Relaxed structures from a DFT study of Mg on Zn's site next to a vacancy of Zn in ZnO (P63mc)

They can include metastable forms, forms that only their symmetry keeps from distorting, and reference structures, such as a clean host or a free molecule. Many lattices were held, and may come from another functional. Learned potentials proposed many of the starting structures, and made any amorphous part.

A supercell with the defect (1 Mg, 70 O and 68 Zn atoms, net moment 2 μB), relaxed in HSE06:
139
Lattice="0 11.2078 -5.2115 8.0885 -8.4059 -5.2115 -8.0885 -8.4059 -5.2115" pbc="T T T"
O -0.012 -3.73 -13.665
O -0.007 -9.332 -13.646
Zn 1.62 -4.672 -13.097
Zn 0.004 -7.463 -13.02
Zn -1.613 -4.658 -13.049
Zn -3.232 -1.877 -13.039
Zn -0.002 -1.881 -13.047
Zn 3.236 -1.867 -13.023
O -3.248 -7.468 -11.054
O -1.628 -4.668 -11.058
O 1.619 -4.67 -11.084
O -3.243 -1.868 -11.059
O -0.006 -1.865 -11.058
O -1.629 0.938 -11.061
O 0 -13.065 -11.046
O -1.623 -10.268 -11.04
O 1.618 -10.274 -11.042
O -0.005 -7.469 -11.039
O 3.243 -7.473 -11.039
O 3.237 -1.864 -11.04
O -4.855 0.926 -11.034
O 1.614 0.937 -11.045
O 4.854 0.935 -11.039
Zn 0.055 -14.969 -10.497
Zn 0.006 -3.742 -10.455
Zn -1.615 -12.151 -10.437
Zn 1.608 -12.147 -10.412
Zn 0.001 -9.339 -10.424
Zn -1.622 -6.532 -10.44
Zn 1.624 -6.527 -10.44
Zn -3.239 -3.734 -10.434
Zn 3.235 -3.746 -10.444
Zn -4.854 -0.943 -10.408
Zn -1.622 -0.933 -10.438
Zn 1.613 -0.938 -10.435
Zn 4.857 -0.936 -10.421
Mg -6.468 1.874 -10.421
Zn -3.241 1.869 -10.403
Zn -0.01 1.877 -10.446
Zn 3.235 1.874 -10.43
Zn 6.473 1.881 -10.417
O -3.234 -9.339 -8.451
O -1.628 -6.533 -8.452
O 1.614 -6.53 -8.455
O -4.644 -6.412 -8.538
O -0.005 -3.74 -8.464
O 3.237 -3.74 -8.456
O -1.623 -0.936 -8.46
O -0.011 1.875 -8.471
O 1.612 4.682 -8.458
O 4.844 4.673 -8.455
O -1.626 -12.141 -8.45
O 1.618 -12.137 -8.434
O -0.003 -9.332 -8.442
O 3.224 -9.337 -8.439
O 4.844 -6.546 -8.437
O -6.478 -3.717 -8.447
O -3.242 -3.736 -8.449
O 6.475 -3.721 -8.435
O -4.854 -0.938 -8.435
O 1.612 -0.94 -8.448
O 4.853 -0.93 -8.44
O -6.468 1.839 -8.443
O -3.237 1.869 -8.437
O 3.231 1.874 -8.443
O 6.469 1.869 -8.436
O -4.826 4.685 -8.423
O -1.613 4.675 -8.446
Zn 1.6 0.939 -7.868
Zn -4.768 -10.314 -7.761
Zn -1.601 -10.286 -7.825
Zn 1.614 -10.273 -7.815
Zn 4.835 -10.262 -7.807
Zn -3.167 -7.519 -7.766
Zn 0.01 -7.463 -7.83
Zn 3.236 -7.465 -7.822
Zn -1.616 -4.662 -7.822
Zn 1.62 -4.665 -7.832
Zn 4.868 -4.678 -7.835
Zn -4.88 -4.575 -7.769
Zn -6.484 -1.855 -7.807
Zn -3.233 -1.858 -7.812
Zn -0.012 -1.875 -7.843
Zn 3.239 -1.877 -7.843
Zn 6.471 -1.872 -7.811
Zn -4.855 0.936 -7.802
Zn -1.618 0.935 -7.824
Zn 4.854 0.936 -7.834
Zn -3.23 3.738 -7.806
Zn 0 3.735 -7.824
Zn 3.228 3.75 -7.839
Zn -1.627 6.53 -7.807
Zn 1.61 6.537 -7.813
O -0.005 -7.461 -5.853
O -0.01 -1.866 -5.854
O -1.616 0.926 -5.862
O 1.607 0.937 -5.878
O 0.007 3.741 -5.861
O 3.226 3.745 -5.851
O -3.222 -7.471 -5.828
O 3.228 -7.468 -5.839
O 6.465 -7.473 -5.834
O -4.845 -4.658 -5.826
O -1.619 -4.663 -5.845
O 1.611 -4.659 -5.848
O 4.845 -4.663 -5.845
O -3.236 -1.869 -5.838
O 3.227 -1.861 -5.849
O -3.223 3.731 -5.829
O -1.616 6.534 -5.834
O 1.615 6.544 -5.839
O 0.005 9.337 -5.823
O -6.441 -7.504 -5.679
Zn 1.604 -0.911 -5.312
Zn 3.202 1.868 -5.319
Zn -4.883 -6.549 -5.222
Zn -1.614 -6.526 -5.205
Zn 1.615 -6.53 -5.226
Zn 4.861 -6.536 -5.231
Zn -3.231 -3.731 -5.193
Zn -0.005 -3.731 -5.218
Zn 3.234 -3.736 -5.23
Zn -4.854 -0.933 -5.207
Zn -1.626 -0.921 -5.212
Zn 4.851 -0.934 -5.228
Zn -3.218 1.862 -5.198
Zn -0.007 1.873 -5.169
Zn -1.605 4.658 -5.195
Zn 1.602 4.674 -5.212
Zn -0.008 7.469 -5.198
O 1.616 -1.181 -3.321
O -0.063 1.907 -3.277
O -3.231 -3.726 -3.22
O -0.005 -3.729 -3.234
O 3.228 -3.732 -3.241
O -1.637 -0.933 -3.235
Zn -0.101 -1.891 -2.555
Zn -1.563 0.957 -2.608
Zn 0.011 3.681 -2.608
